Relaxed structures from a DFT study of HNEt2 adsorbed on α-cristobalite SiO2(101) with 2.4 OSiMe3 and 2.4 OH per nm²

They can include metastable forms and reference structures, such as a clean host or a free molecule. Learned potentials proposed many of the starting structures, and made any amorphous part.

A slab (C16H59NO64Si36), relaxed in r2SCAN+rVV10 with the first 40 atoms held:
176
Lattice="12.8567 0 0 -2.0524 12.6918 0 0 0 33" pbc="T T F"
H 7.08 2.814 5
H 3.353 5.987 5
H -0.375 9.16 5
H 8.755 12.333 5
H 1.73 0.184 5.474
H 10.859 3.357 5.474
H 7.132 6.53 5.474
H 3.405 9.703 5.474
O 5.86 1.102 6.332
O 2.133 4.275 6.332
O 11.262 7.448 6.332
O 7.535 10.621 6.332
Si 6.589 2.542 6.355
Si 2.862 5.715 6.355
Si -0.866 8.888 6.355
Si 8.264 12.061 6.355
Si 2.254 0.294 6.843
O 9.267 0.518 6.773
Si 11.383 3.467 6.843
O 5.539 3.691 6.773
Si 7.656 6.64 6.843
O 1.812 6.864 6.773
Si 3.929 9.813 6.843
O 10.941 10.037 6.773
O 0 2.816 6.898
O 9.129 5.989 6.898
O 5.402 9.162 6.898
O 1.675 12.335 6.898
Si 5.232 0.017 7.345
O 2.383 1.84 7.29
Si 1.505 3.19 7.345
O 11.512 5.013 7.29
Si 10.634 6.363 7.345
O 7.785 8.186 7.29
Si 6.907 9.536 7.345
O 4.058 11.358 7.29
O 7.806 2.577 7.414
O 4.078 5.75 7.414
O 0.351 8.923 7.414
O 9.48 12.096 7.414
Si 9.103 1.725 7.831
Si 5.375 4.892 7.847
Si 1.646 8.067 7.843
O 10.412 2.67 7.866
O 6.682 5.845 7.866
O 2.959 9.009 7.867
Si 10.78 11.234 7.856
O -0.775 12.191 7.865
O 5.275 0.639 8.831
O 1.575 3.808 8.836
O 10.687 6.987 8.838
O 6.91 10.145 8.855
O 8.86 1.139 9.307
O 5.172 4.311 9.338
O 1.396 7.488 9.327
O 10.606 10.636 9.35
O 0.436 1.907 10.23
O 9.511 5.095 10.191
O 2.07 11.435 10.21
Si 4.783 0.219 10.313
Si 1.095 3.38 10.313
Si 10.197 6.556 10.314
O 5.764 8.269 10.267
Si 6.442 9.736 10.35
O 11.05 0.601 10.665
O 3.545 6.914 10.725
Si 9.56 1.198 10.753
O 3.7 1.303 10.814
O 7.31 3.779 10.81
O -0.023 4.434 10.811
Si 5.806 4.362 10.822
Si 2.06 7.545 10.795
O 9.103 7.611 10.856
O -0.141 10.118 10.909
Si -1.644 10.698 10.853
O 5.357 10.771 10.957
O 6.047 0.273 11.316
Si 12.517 0.927 11.263
O 9.654 2.712 11.325
Si 8.826 4.096 11.267
Si 5.02 7.255 11.286
Si 1.385 10.485 11.339
O 2.315 3.441 11.364
O 5.873 5.886 11.386
O 11.429 6.555 11.358
O 2.174 9.053 11.372
O 7.698 9.754 11.365
O -1.607 12.22 11.399
O 8.668 0.297 11.733
Si 3.576 2.539 11.844
O 4.904 3.466 11.805
Si -0.143 5.688 11.82
O 1.162 6.645 11.793
O 10.286 9.787 11.821
Si 8.954 8.871 11.863
Si 5.257 12.12 11.853
O 12.445 1.585 12.744
O 1.539 11.29 12.709
H 12.136 2.493 12.828
O 8.916 4.735 12.759
O 4.961 7.877 12.789
H 8.385 5.519 12.933
H 4.429 8.671 12.905
O 3.356 2.009 13.337
O -0.313 5.106 13.316
H 7.563 2.285 13.437
O 8.715 8.32 13.355
O 5.11 11.81 13.429
H 1.139 11.067 13.605
H -0.326 8.002 13.692
H 6.523 6.188 13.904
H 10.819 7.685 13.924
H 5.962 1.828 14.011
H -1.34 12.126 14.039
H 6.164 9.733 14.15
H 7.943 12.057 14.198
H 9.923 1.116 14.278
C 7.02 1.846 14.278
H 3.497 4.913 14.362
C -1.062 7.597 14.396
H 2.327 8.586 14.378
H 10.744 10.573 14.359
H 0.116 9.67 14.545
H 3.226 10.105 14.518
H 0.777 3.213 14.608
Si 7.669 0.14 14.656
C 9.541 0.201 14.735
H 4.996 4.105 14.813
Si -0.565 5.848 14.783
C 7.114 6.39 14.799
Si 7.914 8.074 14.786
C -1.692 11.466 14.832
Si 3.133 2.513 14.893
H 7.83 5.58 14.953
N 0.528 10.457 15.04
H 0.892 1.522 15.064
H 7.151 2.52 15.13
C 3.934 4.189 15.054
H 10.089 4.781 15.08
C 2.711 9.327 15.086
C 6.676 9.421 15.057
H 1.793 6.464 15.216
C 1.309 2.513 15.253
H -1.067 8.208 15.301
H 10.359 11.977 15.362
H 7.175 10.295 15.479
H 3.885 0.278 15.554
H 6.414 6.355 15.639
C 11.011 4.829 15.663
H 3.435 8.826 15.73
H 9.896 0.17 15.769
H 11.38 3.806 15.781
C 1.001 5.968 15.782
H 5.921 9.092 15.774
C -0.565 11.101 15.776
C 1.579 9.918 15.908
C 3.951 1.269 16.012
H 3.847 4.598 16.064
H 1.382 5.007 16.12
H 5.004 1.49 16.177
C 9.107 8.16 16.217
H 9.682 9.089 16.208
H 3.849 11.964 16.16
H 1.11 2.775 16.295
H 9.801 7.322 16.255
H -0.163 11.993 16.264
C 4.914 12.174 16.252
H 1.946 10.737 16.534
H 1.166 9.16 16.592
H -0.932 10.439 16.578
H 5.415 11.26 16.568
H 10.782 5.213 16.659
H 0.799 6.577 16.668
H 7.089 0.224 17.047
H 3.46 1.228 16.988
H 8.521 8.147 17.141

A slab (C16H59NO64Si36), relaxed in r2SCAN+rVV10 with the first 40 atoms held:
176
Lattice="12.8567 0 0 -2.0524 12.6918 0 0 0 33" pbc="T T F"
H 7.08 2.814 5
H 3.353 5.987 5
H -0.375 9.16 5
H 8.755 12.333 5
H 1.73 0.184 5.474
H 10.859 3.357 5.474
H 7.132 6.53 5.474
H 3.405 9.703 5.474
O 5.86 1.102 6.332
O 2.133 4.275 6.332
O 11.262 7.448 6.332
O 7.535 10.621 6.332
Si 6.589 2.542 6.355
Si 2.862 5.715 6.355
Si -0.866 8.888 6.355
Si 8.264 12.061 6.355
Si 2.254 0.294 6.843
O 9.267 0.518 6.773
Si 11.383 3.467 6.843
O 5.539 3.691 6.773
Si 7.656 6.64 6.843
O 1.812 6.864 6.773
Si 3.929 9.813 6.843
O 10.941 10.037 6.773
O 0 2.816 6.898
O 9.129 5.989 6.898
O 5.402 9.162 6.898
O 1.675 12.335 6.898
Si 5.232 0.017 7.345
O 2.383 1.84 7.29
Si 1.505 3.19 7.345
O 11.512 5.013 7.29
Si 10.634 6.363 7.345
O 7.785 8.186 7.29
Si 6.907 9.536 7.345
O 4.058 11.358 7.29
O 7.806 2.577 7.414
O 4.078 5.75 7.414
O 0.351 8.923 7.414
O 9.48 12.096 7.414
Si 9.106 1.718 7.848
Si 5.374 4.894 7.841
Si 1.647 8.071 7.832
O 10.407 2.675 7.866
O 6.683 5.842 7.866
O 2.958 9.014 7.866
Si 10.777 11.235 7.854
O -0.772 12.186 7.865
O 5.273 0.637 8.838
O 10.666 6.985 8.838
O 6.989 10.154 8.835
O 1.515 3.804 8.852
O 8.929 1.112 9.334
O 5.144 4.307 9.324
O 1.401 7.496 9.313
O 10.58 10.638 9.343
O 5.896 8.202 10.19
O 2.063 11.41 10.194
Si 4.803 0.178 10.31
O 0.432 1.908 10.263
O 9.615 5.07 10.279
Si 10.251 6.556 10.337
Si 6.511 9.692 10.302
Si 1.092 3.379 10.362
O 3.625 6.952 10.601
O 7.347 3.796 10.674
Si 2.132 7.54 10.745
O 11.074 0.587 10.844
Si 9.569 1.153 10.819
Si 5.836 4.339 10.781
O -0.14 10.076 10.814
Si -1.636 10.691 10.829
O 5.366 10.711 10.811
O 3.706 1.207 10.893
O 9.143 7.585 10.912
O 0.024 4.421 10.991
Si 5.088 7.243 11.216
O 6.062 0.189 11.32
O 2.39 3.414 11.331
Si 8.821 4.074 11.28
O 11.532 6.626 11.312
O 2.212 9.045 11.348
Si 1.369 10.424 11.28
Si 12.58 0.933 11.353
O 9.582 2.661 11.4
O 5.875 5.844 11.388
O 7.725 9.746 11.362
O -1.534 12.205 11.382
O 1.292 6.617 11.747
O 8.66 0.203 11.763
Si 3.627 2.514 11.842
O 4.989 3.381 11.759
O 10.302 9.804 11.824
Si 5.269 11.988 11.795
Si -0.077 5.766 11.88
Si 8.982 8.872 11.885
O 4.997 7.909 12.691
O -0.186 1.698 12.75
O 8.761 4.692 12.78
H 4.629 8.795 12.779
O 1.442 11.083 12.766
H 8.407 5.581 12.876
H 1.081 11.97 12.875
H 0.012 8.646 13.283
O 5.054 11.431 13.292
O 3.447 2.022 13.367
O 8.715 8.363 13.381
O -0.262 5.532 13.466
H 12.405 1.369 13.665
H 7.583 1.712 13.782
H 11.27 8.295 13.927
H 5.849 1.49 13.978
H 4.277 4.98 14.139
H 2.493 6.915 14.056
C -0.523 8.294 14.167
H 1.258 3.993 14.301
H -0.645 12.583 14.285
H 11.003 3.338 14.381
H -1.782 11.242 14.406
C 6.816 1.316 14.454
H 9.669 2.204 14.577
H 5.562 3.882 14.638
Si 0.101 6.621 14.683
H 6.183 9.466 14.651
H 7.466 11.765 14.718
Si 3.353 2.782 14.846
Si 5.06 12.197 14.766
H 11.19 0.246 14.868
C 4.548 4.215 14.87
H 5.824 7.771 14.938
H 0.953 2.432 15.013
H 7.649 5.749 15
H 9.403 5.917 14.998
C 1.937 6.775 14.984
Si 8.265 8.147 14.958
H -0.347 9.029 14.956
C -1.168 11.933 14.989
C 10.406 2.8 15.119
C 1.597 3.308 15.077
N 11.922 0.873 15.197
C 6.48 8.591 15.229
H 2.782 11.419 15.293
H 6.861 1.903 15.374
C 8.479 6.347 15.386
H 2.36 5.919 15.508
H -0.43 11.341 15.532
C 6.761 11.994 15.523
H 2.109 7.661 15.603
H 9.861 3.532 15.719
H 9.258 10.271 15.74
C 3.756 11.347 15.78
C 0.048 0.076 15.94
H 4.563 4.691 15.855
H 4.008 10.286 15.865
H 9.13 0.225 16.013
H 3.186 0.621 16.04
C 11.281 1.925 15.995
H 10.391 8.945 16.004
C 9.338 9.224 16.038
H 1.447 3.78 16.051
H 4.809 1.282 16.229
C 3.754 1.544 16.18
C -0.72 6.024 16.247
H 11.063 6.204 16.257
H 6.314 8.806 16.289
H 6.821 11.186 16.252
H 12.078 2.52 16.446
H -0.56 4.954 16.387
H 0.69 0.776 16.483
H 8.48 6.225 16.474
H 10.366 12.136 16.698
H 10.706 1.492 16.828
H 3.673 11.755 16.789
H -0.288 6.542 17.109
H 9.002 9.153 17.076
H 3.468 1.961 17.151

A slab (C16H59NO64Si36), relaxed in r2SCAN+rVV10 with the first 40 atoms held:
176
Lattice="12.8567 0 0 -2.0524 12.6918 0 0 0 33" pbc="T T F"
H 7.08 2.814 5
H 3.353 5.987 5
H -0.375 9.16 5
H 8.755 12.333 5
H 1.73 0.184 5.474
H 10.859 3.357 5.474
H 7.132 6.53 5.474
H 3.405 9.703 5.474
O 5.86 1.102 6.332
O 2.133 4.275 6.332
O 11.262 7.448 6.332
O 7.535 10.621 6.332
Si 6.589 2.542 6.355
Si 2.862 5.715 6.355
Si -0.866 8.888 6.355
Si 8.264 12.061 6.355
Si 2.254 0.294 6.843
O 9.267 0.518 6.773
Si 11.383 3.467 6.843
O 5.539 3.691 6.773
Si 7.656 6.64 6.843
O 1.812 6.864 6.773
Si 3.929 9.813 6.843
O 10.941 10.037 6.773
O 0 2.816 6.898
O 9.129 5.989 6.898
O 5.402 9.162 6.898
O 1.675 12.335 6.898
Si 5.232 0.017 7.345
O 2.383 1.84 7.29
Si 1.505 3.19 7.345
O 11.512 5.013 7.29
Si 10.634 6.363 7.345
O 7.785 8.186 7.29
Si 6.907 9.536 7.345
O 4.058 11.358 7.29
O 7.806 2.577 7.414
O 4.078 5.75 7.414
O 0.351 8.923 7.414
O 9.48 12.096 7.414
Si 9.107 1.718 7.849
Si 5.374 4.893 7.843
Si 1.647 8.07 7.832
O 10.408 2.675 7.866
O 6.683 5.842 7.866
O 2.958 9.014 7.866
Si 10.777 11.235 7.853
O -0.772 12.185 7.865
O 5.273 0.634 8.842
O 1.519 3.813 8.847
O 10.669 6.985 8.837
O 6.981 10.161 8.833
O 8.932 1.118 9.338
O 5.15 4.309 9.328
O 1.397 7.495 9.312
O 10.572 10.634 9.34
O 0.436 1.91 10.24
O 5.909 8.206 10.197
O 2.069 11.408 10.197
Si 4.809 0.176 10.318
O 9.618 5.077 10.291
Si 10.258 6.561 10.337
Si 6.517 9.699 10.303
Si 1.094 3.381 10.352
O 3.63 6.96 10.582
O 7.348 3.808 10.694
Si 2.135 7.538 10.74
O 11.078 0.598 10.847
Si 9.572 1.163 10.824
Si 5.834 4.344 10.789
O -0.14 10.071 10.794
Si -1.635 10.69 10.821
O 5.376 10.71 10.832
O 3.713 1.201 10.91
O 9.153 7.595 10.908
O 0.024 4.42 10.981
Si 5.085 7.251 11.214
O 6.068 0.182 11.329
Si 12.592 0.937 11.337
O 2.391 3.414 11.32
Si 8.822 4.085 11.297
O 11.543 6.632 11.307
O 2.21 9.042 11.347
O 7.744 9.764 11.345
Si 1.365 10.418 11.272
O 9.58 2.669 11.409
O 5.864 5.849 11.398
O -1.527 12.206 11.366
O 1.304 6.609 11.745
O 8.667 0.211 11.77
Si 3.623 2.516 11.847
O 4.987 3.382 11.763
O 10.313 9.809 11.832
Si 5.28 11.992 11.813
Si -0.07 5.764 11.872
Si 8.989 8.881 11.879
O -0.152 1.703 12.732
O 4.974 7.923 12.685
O 8.768 4.708 12.796
H 4.623 8.817 12.759
O 1.415 11.077 12.759
H 8.454 5.612 12.886
H 1.023 11.951 12.86
H -0.13 8.626 13.315
O 5.077 11.441 13.314
O 3.425 2.045 13.377
O 8.696 8.363 13.366
O -0.259 5.522 13.455
H 12.448 1.349 13.641
H 7.497 1.692 13.749
H 5.755 1.519 13.912
H 11.165 8.215 14.007
H 4.219 5.025 14.076
H 2.421 7.184 14.075
C -0.623 8.247 14.214
H 10.888 3.167 14.264
H 1.188 3.965 14.26
H -0.538 12.64 14.303
C 6.706 1.332 14.412
H 9.632 1.94 14.398
H -1.61 11.24 14.379
H 5.51 3.95 14.604
H 11.287 0.102 14.742
Si 0.079 6.594 14.693
H 6.105 9.344 14.729
Si 3.317 2.833 14.841
C 4.494 4.282 14.828
Si 4.897 12.214 14.776
H 5.897 7.607 14.885
H 0.928 2.43 15.039
C 10.296 2.589 14.975
C 1.905 6.838 14.972
Si 8.297 8.207 14.963
H -0.444 8.979 15.005
C -1.049 11.956 14.985
N 11.944 0.779 15.125
C 1.548 3.325 15.063
H 9.704 6.151 15.066
H 2.561 11.463 15.067
H 7.326 12.246 15.134
H 7.989 5.759 15.158
C 6.478 8.457 15.242
H 6.748 1.941 15.317
H 2.405 5.939 15.329
H 9.669 3.278 15.542
C 8.749 6.476 15.481
H 9.042 10.484 15.533
H -0.299 11.399 15.548
C 3.488 11.362 15.635
H 2.027 7.609 15.741
H 3.716 10.294 15.706
H 4.506 4.785 15.799
C 6.464 12.03 15.77
C 0.093 0.051 15.908
C 11.187 1.776 15.894
H 10.321 9.329 15.91
C 9.243 9.488 15.934
H 1.384 3.83 16.018
H 11.551 5.03 16.041
H 3.195 0.705 16.102
C 3.737 1.646 16.215
H 6.595 11.034 16.19
H 4.798 1.413 16.284
C -0.693 5.907 16.256
H 6.29 8.576 16.314
H 11.918 2.427 16.381
H 0.673 0.794 16.462
H 8.524 0.058 16.593
H 8.816 6.406 16.57
H 3.325 11.739 16.646
H 10.604 1.295 16.693
H 11.525 6.645 16.745
H 10.428 12.087 16.654
H 0.076 5.611 16.972
H 8.92 9.487 16.979
H 3.43 2.09 17.166

A slab (C16H59NO64Si36), relaxed in r2SCAN+rVV10 with the first 40 atoms held:
176
Lattice="12.8567 0 0 -2.0524 12.6918 0 0 0 33" pbc="T T F"
H 7.08 2.814 5
H 3.353 5.987 5
H -0.375 9.16 5
H 8.755 12.333 5
H 1.73 0.184 5.474
H 10.859 3.357 5.474
H 7.132 6.53 5.474
H 3.405 9.703 5.474
O 5.86 1.102 6.332
O 2.133 4.275 6.332
O 11.262 7.448 6.332
O 7.535 10.621 6.332
Si 6.589 2.542 6.355
Si 2.862 5.715 6.355
Si -0.866 8.888 6.355
Si 8.264 12.061 6.355
Si 2.254 0.294 6.843
O 9.267 0.518 6.773
Si 11.383 3.467 6.843
O 5.539 3.691 6.773
Si 7.656 6.64 6.843
O 1.812 6.864 6.773
Si 3.929 9.813 6.843
O 10.941 10.037 6.773
O 0 2.816 6.898
O 9.129 5.989 6.898
O 5.402 9.162 6.898
O 1.675 12.335 6.898
Si 5.232 0.017 7.345
O 2.383 1.84 7.29
Si 1.505 3.19 7.345
O 11.512 5.013 7.29
Si 10.634 6.363 7.345
O 7.785 8.186 7.29
Si 6.907 9.536 7.345
O 4.058 11.358 7.29
O 7.806 2.577 7.414
O 4.078 5.75 7.414
O 0.351 8.923 7.414
O 9.48 12.096 7.414
Si 9.104 1.724 7.832
Si 5.377 4.892 7.848
Si 1.646 8.065 7.837
O 10.411 2.671 7.866
O 6.681 5.846 7.865
O 2.955 9.013 7.867
Si 10.78 11.236 7.854
O -0.774 12.191 7.865
O 5.276 0.649 8.829
O 1.551 3.808 8.842
O 10.685 6.995 8.832
O 6.906 10.142 8.857
O 8.88 1.131 9.308
O 5.186 4.303 9.339
O 1.408 7.452 9.307
O 10.602 10.643 9.348
O 9.567 5.089 10.212
O 2.089 11.436 10.208
Si 4.812 0.214 10.311
O 0.463 1.905 10.26
Si 1.113 3.383 10.336
Si 10.231 6.562 10.318
O 5.815 8.252 10.293
Si 6.474 9.728 10.362
O 11.082 0.584 10.668
O 3.599 6.883 10.67
Si 9.59 1.183 10.752
O 7.353 3.774 10.781
Si 5.843 4.341 10.815
Si 2.114 7.508 10.754
O -0.112 10.113 10.843
Si -1.62 10.692 10.838
O 3.712 1.257 10.858
O 0.007 4.417 10.902
O 9.13 7.602 10.875
O 5.385 10.748 10.992
O 6.078 0.257 11.305
Si 12.545 0.91 11.278
O 9.687 2.697 11.322
O 2.369 3.438 11.347
Si 8.863 4.085 11.27
O 11.492 6.593 11.323
Si 5.053 7.227 11.287
O 2.239 9.03 11.284
Si 1.414 10.424 11.281
O 5.904 5.857 11.396
O 7.748 9.763 11.353
O -1.558 12.209 11.402
O 8.699 0.279 11.731
O 4.957 3.419 11.792
Si -0.106 5.725 11.848
O 1.231 6.634 11.778
O 10.332 9.779 11.815
Si 3.609 2.526 11.854
Si 8.993 8.873 11.87
Si 5.285 12.111 11.868
O 12.469 1.547 12.767
O 8.935 4.703 12.769
O 4.95 7.825 12.794
O 1.581 10.98 12.783
H 12.123 2.439 12.87
H 4.453 8.64 12.92
H 8.397 5.476 12.962
H 1.141 11.743 13.169
O 3.374 1.999 13.351
H 7.556 2.297 13.397
O -0.304 5.267 13.376
O 8.758 8.347 13.365
O 5.111 11.84 13.445
H -0.106 8.294 13.685
H 11.026 7.989 13.899
H 5.965 1.867 14.02
H 6.6 6.205 14.008
H 3.603 4.981 14.134
H 6.247 9.764 14.054
H 9.931 1.115 14.257
C 7.029 1.883 14.26
H 7.934 12.052 14.253
C -0.856 7.887 14.372
H 10.827 10.754 14.444
H -1.456 12.42 14.395
H 0.828 3.43 14.514
H 5.076 4.159 14.647
Si 7.667 0.18 14.668
C 9.537 0.223 14.749
H 0.311 10.336 14.675
Si -0.406 6.133 14.799
Si 7.967 8.132 14.809
H 2.226 8.938 14.828
Si 3.156 2.645 14.872
C 4.018 4.298 14.881
C 7.233 6.42 14.872
H 7.98 5.63 14.983
H 2.021 6.56 14.985
C 6.654 9.424 15.004
H 3.131 10.443 14.963
H 0.874 1.764 15.086
H 7.185 2.575 15.092
C -1.801 11.628 15.062
C 1.33 2.749 15.202
H 10.227 5.195 15.328
H -0.853 8.504 15.275
C 2.603 9.68 15.536
H 7.063 10.293 15.52
N 0.505 10.951 15.457
H 10.127 11.964 15.525
H 5.822 9.041 15.601
C 1.239 6.217 15.665
H 6.582 6.36 15.748
H 9.887 0.234 15.785
C 11.199 5.218 15.825
H 3.649 0.452 15.851
H 11.529 4.182 15.947
H 3.95 4.793 15.852
C 3.902 1.485 16.114
H 1.557 5.27 16.094
C -0.752 11.292 16.104
H 4.986 1.577 16.169
H 1.141 3.086 16.224
H 9.939 7.571 16.243
C 9.175 8.345 16.209
H 3.311 9.182 16.201
H 9.672 9.316 16.152
H 3.82 12.2 16.249
C 1.456 10.28 16.331
C 4.907 12.264 16.279
H 1.17 6.949 16.475
H 5.296 11.284 16.553
H -1.114 10.468 16.748
H 11.074 5.646 16.822
H -0.582 12.147 16.77
H 0.963 9.485 16.922
H 7.228 0.274 17.074
H 3.499 1.69 17.109
H 1.835 11.008 17.06
H 8.622 8.312 17.153
